Relaxed structures from a DFT study of an O vacancy near the interface of SiO2 on the polar faces of GaN

They can include metastable forms and reference structures, such as a clean host or a free molecule. Learned potentials proposed many of the starting structures, and made any amorphous part.

A periodic cell (Ga79H6N75O72Si33, charge +1, net moment 1 μB), relaxed in r2SCAN:
265
Lattice="11.4786 0 0 -0.4415 11.4701 0 0.483 -0.349 25.1699" pbc="T T T"
N 2.3 8.844 0.428
N 8.457 7.204 0.505
N 4.589 11.11 0.605
N 9.378 4.182 0.69
N 6.246 4.879 0.736
N 3.214 5.724 0.716
N 0.113 6.479 0.714
N 5.407 8.006 0.684
N 1.899 0.476 0.808
N 1.005 3.468 0.841
N 10.713 9.569 0.813
N 7.719 10.35 0.833
N 10.314 1.187 0.897
N 7.196 1.921 0.888
N 4.107 2.715 0.954
Ga 4.069 9.34 1.225
Ga 8.012 5.431 1.268
Ga 1.874 7.056 1.27
Ga 10.253 7.739 1.254
Ga 7.195 8.545 1.329
Ga 1.03 10.1 1.309
Ga 6.76 0.112 1.392
Ga 3.718 0.882 1.367
Ga 8.975 2.432 1.435
Ga 2.758 3.988 1.442
Ga 11.116 4.737 1.364
Ga 4.992 6.196 1.375
Ga 0.564 1.703 1.493
Ga 5.877 3.183 1.518
Ga 9.451 10.887 1.492
N 1.891 7.045 3.246
N 10.245 7.776 3.239
N 4.085 9.314 3.217
N 6.746 0.117 3.344
N 3.673 0.887 3.331
N 11.14 4.72 3.317
N 8.053 5.493 3.252
N 4.98 6.252 3.31
N 7.183 8.534 3.277
N 1.017 10.073 3.267
N 0.579 1.674 3.41
N 8.946 2.435 3.383
N 5.862 3.187 3.43
N 2.76 3.973 3.369
N 9.411 10.844 3.411
Ga 3.209 5.767 3.949
Ga 0.112 6.52 3.904
Ga 8.501 7.258 3.937
Ga 5.408 8.045 3.924
Ga 2.341 8.815 3.928
Ga 10.737 9.54 3.944
Ga 1.905 0.375 3.969
Ga 10.282 1.168 4.024
Ga 7.185 1.898 4.01
Ga 4.079 2.678 4.005
Ga 0.992 3.471 3.997
Ga 9.368 4.237 3.964
Ga 6.31 4.993 3.981
Ga 7.631 10.312 3.974
Ga 4.539 11.075 3.964
N 1.888 0.377 5.919
N 7.167 1.909 5.945
N 0.989 3.457 5.927
N 9.363 4.239 5.913
N 6.298 4.996 5.927
N 3.222 5.757 5.893
N 0.118 6.517 5.874
N 8.497 7.272 5.899
N 5.419 8.044 5.894
N 2.343 8.824 5.888
N 10.74 9.553 5.896
N 7.628 10.317 5.927
N 4.539 11.084 5.924
N 10.278 1.158 5.968
N 4.071 2.688 5.952
Ga 8.932 2.447 6.541
Ga 11.139 4.726 6.531
Ga 1.898 7.032 6.501
Ga 10.262 7.785 6.536
Ga 9.407 10.814 6.548
Ga 6.749 0.122 6.572
Ga 3.645 0.887 6.557
Ga 0.585 1.668 6.567
Ga 5.852 3.21 6.559
Ga 2.743 3.989 6.555
Ga 8.047 5.504 6.593
Ga 4.977 6.266 6.572
Ga 7.181 8.541 6.573
Ga 4.105 9.304 6.572
Ga 1.008 10.074 6.572
N 1.92 7.036 8.429
N 6.757 0.129 8.53
N 3.636 0.893 8.509
N 0.596 1.662 8.524
N 8.913 2.446 8.47
N 5.837 3.219 8.507
N 2.711 4.002 8.496
N 11.132 4.707 8.476
N 4.982 6.264 8.537
N 10.253 7.79 8.491
N 7.189 8.55 8.54
N 4.12 9.306 8.548
N 1.007 10.083 8.549
N 9.424 10.804 8.5
N 8.026 5.502 8.559
Ga 10.258 1.166 9.022
Ga 0.151 6.513 8.999
Ga 7.157 1.938 9.136
Ga 4.041 2.722 9.065
Ga 9.364 4.212 9.134
Ga 2.326 8.785 9.136
Ga 4.538 11.122 9.127
Ga 1.897 0.389 9.218
Ga 0.969 3.454 9.183
Ga 6.258 4.976 9.239
Ga 3.206 5.765 9.176
Ga 8.503 7.276 9.202
Ga 5.453 8.017 9.209
Ga 10.737 9.536 9.204
Ga 7.664 10.332 9.177
N 10.222 1.178 10.903
N 0.215 6.516 10.866
N 3.976 2.755 10.953
N 7.116 1.946 11.088
N 9.346 4.2 11.077
N 3.217 5.76 11.101
N 2.362 8.789 11.085
N 7.727 10.362 11.131
N 4.524 11.142 11.116
N 0.893 3.428 11.21
N 8.499 7.266 11.186
N 5.476 8.042 11.238
N 10.779 9.482 11.246
N 1.914 0.401 11.277
N 6.209 4.948 11.255
Ga 4.116 9.329 11.477
Ga 11.096 4.838 11.605
Ga 6.785 0.153 11.714
Ga 3.731 1.038 11.723
Ga 0.427 1.574 11.691
Ga 8.91 2.41 11.675
Ga 5.712 3.114 11.722
Ga 10.341 7.592 11.665
Ga 9.528 10.901 11.689
Ga 2.708 3.997 11.796
Ga 8.008 5.444 11.775
Ga 1.884 6.992 11.783
Ga 7.261 8.613 11.9
Ga 1.084 10.028 11.893
Ga 4.905 6.255 11.955
O 10.629 6.04 13.062
O 10.929 0.306 13.206
O 4.881 2.05 13.214
H 2.711 3.955 13.324
H 1.675 6.929 13.294
O 8.921 1.994 13.444
O 6.621 -0.157 13.464
O 8.171 5.317 13.572
O 1.483 9.791 13.64
O 7.385 8.945 13.702
O 4.789 6.321 13.79
Si 9.597 5.594 14.245
Si 9.805 0.93 14.267
Si 7.057 10.365 14.418
Si 4.955 2.448 14.803
O 8.469 11.138 14.794
O 6.055 3.656 14.877
O 3.208 8.101 14.858
Si 2.384 9.49 14.916
O 10.123 4.271 14.99
O 3.504 10.676 15.014
Si 3.939 6.679 15.111
O 3.504 2.93 15.333
O 9.614 6.854 15.271
O 2.812 5.515 15.398
O 10.572 1.693 15.477
O 0.971 3.524 15.713
O 6.077 10.254 15.736
O 5.417 1.232 15.767
Si 10.879 3.218 15.944
Si 2.488 4.027 15.945
O 7.358 5.871 16.04
Si 4.729 11.115 15.969
Si 6.771 4.342 16.159
O 1.503 9.48 16.262
Si 8.51 6.977 16.43
O 4.797 6.833 16.525
O 7.891 3.323 16.716
O 8.17 8.558 16.652
O 10.476 9.927 16.857
O 5.611 4.473 17.298
O 10.343 3.364 17.49
O 2.647 4.037 17.548
Si 0.468 9.561 17.461
Si 8.994 9.688 17.484
O 4.227 10.855 17.521
O 8.064 11.005 17.707
Si 5.27 5.973 17.834
O 9.102 6.516 17.866
Si 8.81 3.249 18.055
O 0.445 8.152 18.276
O 0.982 10.742 18.479
O 6.582 6.47 18.689
O 8.547 1.871 18.852
Si 2.731 4.91 18.881
O 4.037 5.86 18.882
Si 8.034 0.363 19.029
O 9.354 9.231 19.006
O 8.346 4.411 19.096
O 1.414 5.799 19.134
Si 8.12 6.02 19.061
Si 4.526 11.144 19.06
O 6.416 0.314 19.237
Si 0.934 7.287 19.555
Si 1.252 -0.202 19.994
O 2.888 3.75 20.02
O 4.073 9.942 20.028
O 1.784 1.353 20.112
O 2.227 8.033 20.183
Si 3.111 2.216 20.33
Si 9.463 10.127 20.357
O 8.195 11.131 20.363
O 10.752 11.117 20.424
O 8.569 6.683 20.455
O 11.211 7.108 20.634
Si 2.861 9.298 20.952
O 1.742 10.466 21.027
Si 9.762 7.378 21.302
O 4.164 2.124 21.496
O 9.538 8.98 21.473
O 5.331 -0.032 22.361
O 3.239 8.832 22.447
Si 4.9 1.441 22.793
O 9.66 6.754 22.813
O 5.712 8.925 23.391
O 6.113 2.216 23.515
O 4.892 4.392 23.518
O 11.063 4.586 23.523
O 2.321 5.033 23.543
O 1.104 7.652 23.514
O 9.787 2.221 23.598
O 8.37 4.408 23.616
O 1.108 1.159 23.673
O 6.975 6.536 23.651
O 7.787 -0.271 23.782
O 3.66 1.141 23.848
O 4.293 6.861 23.79
O 8.309 8.622 23.808
Si 2.295 8.68 23.79
O 1.727 10.212 23.823
O 9.912 10.639 23.807
Ga 5.61 10.652 23.814
Ga 0.758 5.893 23.931
Si 8.528 7.037 23.939
Si 9.796 3.759 24.036
Ga 6.611 4.003 23.962
Ga 10.85 0.882 24.103
Si 3.771 5.347 24.095
Si 5.737 7.531 24.088
Si 2.327 0.296 24.22
Si 8.448 10.153 24.234
H 7.652 1.538 25.032
H 1.499 3.077 24.987
H 11.131 9.335 24.967
H 4.64 2.396 25.108

A periodic cell (Ga79H6N75O72Si33, charge +2), relaxed in HSE06:
265
Lattice="11.4786 0 0 -0.4415 11.4701 0 0.483 -0.349 25.1699" pbc="T T T"
N 2.271 8.843 0.447
N 8.438 7.186 0.46
N 4.562 11.103 0.599
N 9.361 4.176 0.689
N 6.217 4.868 0.743
N 3.189 5.711 0.719
N 0.1 6.465 0.728
N 5.376 7.994 0.691
N 1.878 0.468 0.804
N 10.688 9.558 0.816
N 7.69 10.331 0.821
N 10.289 1.179 0.894
N 7.172 1.91 0.889
N 0.983 3.458 0.855
N 4.081 2.702 0.954
Ga 10.228 7.726 1.244
Ga 4.047 9.337 1.233
Ga 7.989 5.425 1.257
Ga 1.855 7.047 1.288
Ga 7.176 8.524 1.31
Ga 1 10.095 1.32
Ga 6.736 0.098 1.384
Ga 3.696 0.87 1.372
Ga 8.95 2.425 1.432
Ga 11.096 4.726 1.379
Ga 4.965 6.184 1.384
Ga 0.54 1.692 1.496
Ga 5.851 3.168 1.522
Ga 2.737 3.974 1.454
Ga 9.422 10.876 1.48
N 8.029 5.479 3.249
N 10.221 7.755 3.232
N 4.064 9.3 3.224
N 6.72 0.102 3.339
N 3.652 0.873 3.334
N 11.119 4.706 3.327
N 4.953 6.233 3.318
N 1.871 7.023 3.258
N 7.162 8.513 3.264
N 0.995 10.057 3.276
N 0.558 1.66 3.413
N 8.92 2.425 3.379
N 5.837 3.173 3.432
N 2.742 3.958 3.379
N 9.384 10.827 3.401
Ga 0.088 6.506 3.91
Ga 8.479 7.242 3.934
Ga 5.388 8.025 3.921
Ga 2.32 8.791 3.929
Ga 10.707 9.52 3.933
Ga 1.886 0.362 3.968
Ga 10.254 1.153 4.007
Ga 7.16 1.885 4.007
Ga 4.06 2.662 4.014
Ga 0.974 3.458 4.005
Ga 9.345 4.225 3.965
Ga 6.287 4.976 3.985
Ga 3.187 5.748 3.97
Ga 7.603 10.293 3.959
Ga 4.517 11.06 3.968
N 1.876 0.358 5.919
N 10.248 1.142 5.948
N 7.14 1.896 5.943
N 0.978 3.444 5.935
N 9.347 4.224 5.915
N 6.275 4.974 5.934
N 3.198 5.73 5.919
N 0.095 6.498 5.883
N 8.479 7.253 5.903
N 5.397 8.014 5.895
N 2.323 8.782 5.89
N 10.711 9.525 5.89
N 7.598 10.297 5.914
N 4.515 11.063 5.936
N 4.057 2.666 5.962
Ga 0.555 1.649 6.535
Ga 8.905 2.433 6.529
Ga 11.123 4.71 6.539
Ga 1.868 6.996 6.527
Ga 10.243 7.758 6.545
Ga 0.99 10.044 6.529
Ga 9.377 10.799 6.514
Ga 6.731 0.11 6.563
Ga 3.63 0.876 6.57
Ga 5.831 3.192 6.579
Ga 2.736 3.956 6.583
Ga 8.024 5.482 6.59
Ga 4.955 6.238 6.589
Ga 7.155 8.522 6.56
Ga 4.083 9.273 6.56
N 6.742 0.12 8.526
N 3.626 0.878 8.547
N 0.558 1.634 8.479
N 8.883 2.436 8.455
N 5.821 3.205 8.536
N 2.723 3.95 8.535
N 11.129 4.684 8.486
N 1.877 6.983 8.47
N 10.235 7.763 8.529
N 7.157 8.531 8.533
N 4.093 9.263 8.54
N 0.994 10.039 8.493
N 9.391 10.792 8.466
N 8.007 5.481 8.555
N 4.958 6.227 8.563
Ga 10.223 1.157 8.986
Ga 1.84 0.347 9.127
Ga 9.355 4.195 9.127
Ga 0.12 6.463 9.072
Ga 2.295 8.746 9.121
Ga 10.721 9.554 9.126
Ga 4.537 11.07 9.085
Ga 7.142 1.934 9.162
Ga 4.061 2.705 9.152
Ga 0.963 3.407 9.172
Ga 3.183 5.721 9.21
Ga 8.453 7.25 9.179
Ga 5.429 7.982 9.207
Ga 7.641 10.314 9.153
Ga 6.257 4.955 9.279
N 10.19 1.174 10.863
N 9.349 4.185 11.046
N 0.114 6.473 10.997
N 1.844 0.328 11.149
N 7.111 1.95 11.114
N 4.04 2.675 11.111
N 0.922 3.347 11.149
N 3.174 5.698 11.143
N 2.321 8.736 11.065
N 7.706 10.348 11.108
N 4.52 11.069 11.094
N 8.463 7.27 11.196
N 5.449 8.007 11.243
N 10.773 9.539 11.182
N 6.243 4.952 11.29
Ga 3.62 0.891 11.431
Ga 10.275 7.727 11.425
Ga 4.073 9.267 11.455
Ga 9.502 10.92 11.63
Ga 6.771 0.152 11.68
Ga 0.408 1.537 11.656
Ga 8.911 2.411 11.666
Ga 11.108 4.698 11.675
Ga 8.062 5.425 11.813
Ga 1.843 6.949 11.83
Ga 5.775 3.139 11.913
Ga 2.683 3.921 11.862
Ga 4.887 6.211 11.948
Ga 7.217 8.621 11.902
Ga 1.085 10.003 11.877
O 11.07 0.36 13.12
H 1.661 7.02 13.347
O 9.148 2.114 13.447
H 2.608 3.846 13.389
O 11.128 5.133 13.429
O 6.692 0.003 13.451
O 8.456 5.238 13.564
O 1.668 9.881 13.597
O 5.403 2.786 13.679
O 7.332 9.035 13.683
O 4.696 6.242 13.781
Si 9.977 0.978 14.213
Si 9.846 5.288 14.361
Si 7.132 10.495 14.364
O 8.615 11.167 14.628
O 3.25 8.116 14.893
Si 2.55 9.58 14.89
O 3.726 10.707 14.945
Si 3.847 6.627 15.077
Si 4.978 2.744 15.209
O 9.887 6.729 15.196
O 2.679 5.534 15.436
O 10.752 1.633 15.477
O 3.376 2.94 15.473
O 9.925 4.166 15.521
O 6.273 10.47 15.753
O 7.44 6.175 15.874
O 5.377 1.348 15.975
O 5.598 4.095 15.972
Si 4.84 11.186 16.02
Si 2.443 4.084 16.128
Si 10.855 3.07 16.218
O 0.913 3.576 16.204
Si 8.777 7.032 16.309
O 1.737 9.68 16.271
O 4.771 6.678 16.477
Si 6.832 4.871 16.589
O 8.58 8.614 16.589
O 10.74 10.147 16.779
O 7.805 3.707 17.064
Si 0.687 9.761 17.446
Si 9.297 9.815 17.414
O 4.381 10.585 17.487
O 8.363 11.117 17.616
O 10.218 2.894 17.733
O 2.912 4.246 17.686
O 9.129 6.384 17.779
Si 5.196 6.845 18.006
O 6.587 5.779 18.191
O 0.578 8.323 18.203
Si 8.709 3.125 18.273
O 5.653 8.337 18.357
O 1.153 10.919 18.51
Si 5.094 9.85 18.744
O 8.004 1.798 18.855
O 9.64 9.373 18.942
Si 8.087 0.186 18.977
Si 2.825 5.19 18.962
Si 8.22 5.858 18.989
O 4.112 6.19 19.015
O 1.467 6.014 19.09
O 6.258 10.871 19.183
O 8.58 4.338 19.376
Si 0.818 7.434 19.53
Si 1.477 -0.061 20.036
O 4.127 9.523 19.987
O 1.831 1.585 20.125
O 2.872 4.103 20.213
O 8.961 -0.16 20.295
O 8.315 6.824 20.258
Si 9.683 10.207 20.338
O 10.959 7.072 20.379
O 1.875 8.224 20.435
Si 2.91 2.604 20.643
O 11.047 11.056 20.576
Si 2.899 9.335 21.009
O 2.137 10.775 21.005
Si 9.58 7.41 21.161
O 9.486 9.009 21.39
O 4.141 2.206 21.493
O 5.322 -0.006 22.343
O 3.235 8.863 22.51
O 9.471 6.717 22.627
Si 4.875 1.448 22.791
O 5.704 8.919 23.404
O 6.068 2.234 23.517
O 4.876 4.421 23.498
O 11.002 4.656 23.514
O 2.308 4.998 23.537
O 1.095 7.634 23.53
O 9.801 2.252 23.58
O 8.341 4.42 23.636
O 6.916 6.532 23.648
O 1.084 1.16 23.67
O 7.762 -0.286 23.78
O 3.618 1.137 23.815
O 4.243 6.869 23.809
O 8.316 8.606 23.782
Si 2.265 8.678 23.822
O 1.664 10.202 23.829
O 9.881 10.643 23.808
Ga 5.584 10.651 23.797
Si 8.478 7.012 23.884
Si 9.775 3.779 24.04
Ga 6.582 4.014 23.974
Ga 0.762 5.882 23.956
Ga 10.82 0.883 24.101
Si 3.749 5.346 24.104
Si 5.693 7.528 24.101
Si 2.295 0.285 24.218
Si 8.423 10.136 24.224
H 7.626 1.528 25.035
H 1.48 3.064 25.004
H 11.112 9.329 24.971
H 4.616 2.378 25.11

A periodic cell (Ga79H6N75O72Si33, charge +1, net moment 1 μB), relaxed in HSE06:
265
Lattice="11.4786 0 0 -0.4415 11.4701 0 0.483 -0.349 25.1699" pbc="T T T"
N 8.435 7.19 0.458
N 2.268 8.84 0.454
N 4.561 11.105 0.608
N 9.355 4.177 0.698
N 6.215 4.865 0.746
N 3.19 5.718 0.733
N 0.095 6.467 0.736
N 5.377 7.993 0.701
N 1.877 0.461 0.822
N 10.684 9.558 0.824
N 7.688 10.329 0.83
N 10.282 1.181 0.907
N 7.167 1.91 0.897
N 0.981 3.459 0.856
N 4.078 2.702 0.954
Ga 7.982 5.426 1.249
Ga 10.223 7.726 1.242
Ga 4.045 9.339 1.226
Ga 1.852 7.048 1.285
Ga 7.174 8.523 1.309
Ga 0.999 10.093 1.319
Ga 6.731 0.096 1.381
Ga 3.694 0.87 1.365
Ga 8.944 2.426 1.433
Ga 2.736 3.976 1.445
Ga 11.093 4.727 1.374
Ga 4.966 6.183 1.382
Ga 0.539 1.69 1.49
Ga 5.846 3.169 1.522
Ga 9.419 10.876 1.481
N 10.217 7.756 3.236
N 4.061 9.3 3.227
N 6.719 0.102 3.343
N 3.651 0.874 3.338
N 11.117 4.706 3.328
N 8.026 5.481 3.25
N 4.952 6.233 3.322
N 1.868 7.023 3.262
N 7.16 8.513 3.268
N 0.992 10.055 3.282
N 0.555 1.661 3.414
N 8.916 2.426 3.384
N 5.834 3.173 3.436
N 2.74 3.957 3.377
N 9.382 10.827 3.406
Ga 0.086 6.506 3.906
Ga 8.476 7.242 3.934
Ga 5.385 8.025 3.918
Ga 2.318 8.791 3.928
Ga 10.705 9.52 3.932
Ga 1.884 0.362 3.963
Ga 10.253 1.155 4.003
Ga 7.156 1.884 4.005
Ga 4.056 2.662 4.01
Ga 0.973 3.458 3.999
Ga 9.342 4.226 3.961
Ga 6.285 4.976 3.982
Ga 3.185 5.748 3.966
Ga 7.601 10.293 3.957
Ga 4.514 11.061 3.964
N 1.873 0.358 5.918
N 10.246 1.142 5.948
N 7.137 1.896 5.944
N 0.977 3.444 5.934
N 9.344 4.225 5.914
N 6.273 4.974 5.935
N 3.196 5.73 5.919
N 0.092 6.499 5.883
N 8.476 7.254 5.905
N 5.395 8.015 5.896
N 2.321 8.782 5.892
N 10.708 9.525 5.892
N 7.596 10.297 5.916
N 4.513 11.063 5.936
N 4.055 2.666 5.963
Ga 0.554 1.649 6.531
Ga 8.903 2.433 6.525
Ga 11.122 4.71 6.535
Ga 1.866 6.996 6.524
Ga 10.241 7.759 6.544
Ga 0.988 10.045 6.528
Ga 9.375 10.8 6.512
Ga 6.728 0.11 6.562
Ga 3.628 0.876 6.567
Ga 5.828 3.193 6.576
Ga 2.733 3.956 6.58
Ga 8.022 5.483 6.588
Ga 4.953 6.238 6.587
Ga 7.153 8.522 6.559
Ga 4.081 9.274 6.558
N 6.74 0.12 8.526
N 3.624 0.878 8.545
N 0.557 1.634 8.477
N 8.881 2.436 8.452
N 5.819 3.205 8.534
N 2.721 3.95 8.534
N 11.128 4.684 8.483
N 1.876 6.983 8.467
N 10.233 7.764 8.529
N 7.155 8.531 8.533
N 4.091 9.264 8.539
N 0.992 10.04 8.493
N 9.389 10.792 8.464
N 8.006 5.482 8.553
N 4.956 6.228 8.562
Ga 10.222 1.157 8.984
Ga 1.839 0.348 9.127
Ga 9.354 4.195 9.123
Ga 0.118 6.464 9.069
Ga 2.294 8.746 9.12
Ga 10.719 9.554 9.126
Ga 4.534 11.07 9.086
Ga 7.14 1.935 9.159
Ga 4.06 2.704 9.15
Ga 0.961 3.407 9.171
Ga 3.181 5.722 9.209
Ga 8.451 7.251 9.178
Ga 5.426 7.984 9.208
Ga 7.64 10.315 9.152
Ga 6.255 4.955 9.277
N 10.189 1.173 10.86
N 9.348 4.185 11.04
N 0.112 6.473 10.992
N 1.843 0.329 11.147
N 7.109 1.951 11.11
N 4.04 2.675 11.108
N 0.92 3.347 11.146
N 3.173 5.699 11.141
N 2.319 8.736 11.061
N 7.706 10.348 11.104
N 4.517 11.069 11.093
N 8.461 7.272 11.194
N 5.446 8.009 11.241
N 10.772 9.539 11.184
N 6.242 4.951 11.284
Ga 3.619 0.893 11.436
Ga 10.274 7.726 11.427
Ga 4.069 9.266 11.463
Ga 9.5 10.922 11.634
Ga 6.77 0.153 11.677
Ga 0.406 1.537 11.658
Ga 8.91 2.412 11.663
Ga 11.105 4.698 11.673
Ga 8.06 5.424 11.81
Ga 1.841 6.95 11.83
Ga 5.774 3.14 11.918
Ga 2.682 3.922 11.862
Ga 4.888 6.209 11.95
Ga 7.214 8.623 11.903
Ga 1.085 10.004 11.878
O 11.076 0.367 13.116
H 1.648 7.022 13.344
O 6.692 0.005 13.445
O 9.154 2.118 13.44
H 2.609 3.845 13.386
O 11.124 5.144 13.421
O 8.456 5.234 13.556
O 1.683 9.889 13.588
O 5.405 2.78 13.675
O 7.33 9.041 13.68
O 4.721 6.23 13.775
Si 9.982 0.985 14.215
Si 9.844 5.288 14.361
Si 7.129 10.501 14.365
O 8.617 11.171 14.611
O 3.283 8.116 14.838
Si 2.559 9.569 14.887
O 3.72 10.709 14.955
Si 3.863 6.623 15.07
Si 4.974 2.748 15.21
O 9.885 6.727 15.191
O 3.374 2.953 15.449
O 2.684 5.538 15.396
O 10.758 1.638 15.474
O 9.925 4.159 15.51
O 6.271 10.48 15.749
O 7.446 6.163 15.87
O 5.375 1.35 15.967
O 5.607 4.096 15.96
Si 4.835 11.189 16.033
Si 2.454 4.1 16.132
Si 10.866 3.077 16.221
O 0.917 3.592 16.185
Si 8.776 7.028 16.311
O 1.731 9.613 16.255
O 4.778 6.683 16.468
Si 6.831 4.87 16.603
O 8.583 8.611 16.575
O 10.754 10.125 16.785
O 7.804 3.701 17.068
Si 9.309 9.801 17.416
Si 0.705 9.736 17.458
O 4.382 10.578 17.488
O 8.379 11.109 17.613
O 10.222 2.903 17.727
O 2.942 4.28 17.657
O 9.131 6.38 17.777
Si 5.179 6.843 18.011
O 6.59 5.779 18.187
O 0.579 8.299 18.211
Si 8.714 3.121 18.276
O 5.651 8.336 18.348
O 1.198 10.887 18.49
Si 5.093 9.847 18.752
O 8.028 1.786 18.856
O 9.628 9.343 18.939
Si 8.101 0.172 18.979
Si 2.847 5.132 19.006
Si 8.222 5.857 18.991
O 4.109 6.196 19.014
O 1.48 5.985 19.067
O 6.27 10.86 19.172
O 8.584 4.337 19.376
Si 0.845 7.394 19.526
Si 1.519 0.001 20.002
O 4.131 9.514 19.995
O 1.873 1.582 20.059
O 2.925 4.094 20.218
O 8.971 -0.185 20.295
O 8.329 6.825 20.258
Si 9.719 10.203 20.322
O 10.977 7.044 20.381
O 1.9 8.179 20.438
O 11.068 11.06 20.511
Si 2.629 2.707 21.02
Si 2.884 9.331 21.002
O 2.106 10.744 21.006
Si 9.603 7.409 21.153
O 9.53 9.008 21.387
O 4.116 2.21 21.491
O 5.334 0.005 22.323
O 3.224 8.867 22.515
O 9.472 6.721 22.625
Si 4.838 1.467 22.731
O 5.704 8.943 23.438
O 6.039 2.216 23.535
O 4.881 4.444 23.517
O 10.985 4.666 23.532
O 1.075 7.641 23.544
O 9.789 2.249 23.597
O 8.327 4.414 23.647
O 2.304 5.021 23.572
O 6.917 6.55 23.646
O 1.083 1.164 23.726
O 7.76 -0.269 23.807
O 3.644 1.08 23.843
O 4.24 6.886 23.824
O 8.321 8.618 23.78
Si 2.255 8.679 23.816
O 9.879 10.646 23.826
Ga 5.572 10.69 23.784
Si 8.477 7.024 23.875
O 1.637 10.193 23.855
Si 9.764 3.78 24.045
Ga 6.57 3.973 23.963
Ga 0.753 5.887 23.954
Ga 10.82 0.886 24.104
Si 3.75 5.36 24.112
Si 5.693 7.541 24.106
Si 2.301 0.277 24.227
Si 8.418 10.144 24.23
H 7.617 1.526 25.042
H 1.479 3.058 25.005
H 11.112 9.33 24.979
H 4.624 2.362 25.108
